Relaxed crystal structures

LaPtSi (Imm2), relaxed in r2SCAN:
{"group": "Imm2", "cell": {"a": 4.425, "b": 7.561, "c": 7.505}, "sites": [["La", "2a", 0, 0, 0], ["La", "2b", 0, 0.5, 0.0863], ["Pt", "4d", 0, 0.2151, 0.3736], ["Si", "4d", 0, 0.3165, 0.7089]]}

LuPtSi (P-62m), relaxed in r2SCAN:
{"group": "P-62m", "cell": {"a": 6.626, "c": 4.092}, "sites": [["Lu", "3g", 0.5739, 0, 0.5], ["Pt", "3f", 0.2484, 0, 0], ["Si", "2c", "1/3", "2/3", 0], ["Si", "1b", 0, 0, 0.5]]}

YPtSi (P-6m2), relaxed in r2SCAN:
{"group": "P-6m2", "cell": {"a": 8.494, "c": 7.32}, "sites": [["Y", "1a", 0, 0, 0], ["Y", "1b", 0, 0, 0.5], ["Y", "3j", 0.519, 0.481, 0], ["Y", "3k", 0.4869, 0.5131, 0.5], ["Pt", "2i", "2/3", "1/3", 0.2951], ["Pt", "6n", 0.1677, 0.8323, 0.2258], ["Si", "2h", "1/3", "2/3", 0.1823], ["Si", "6n", 0.8334, 0.1666, 0.2692]]}

ZrPtSi (P-62m), relaxed in r2SCAN:
{"group": "P-62m", "cell": {"a": 6.586, "c": 3.935}, "sites": [["Zr", "3g", 0.5859, 0, 0.5], ["Pt", "3f", 0.2576, 0, 0], ["Si", "2c", "1/3", "2/3", 0], ["Si", "1b", 0, 0, 0.5]]}
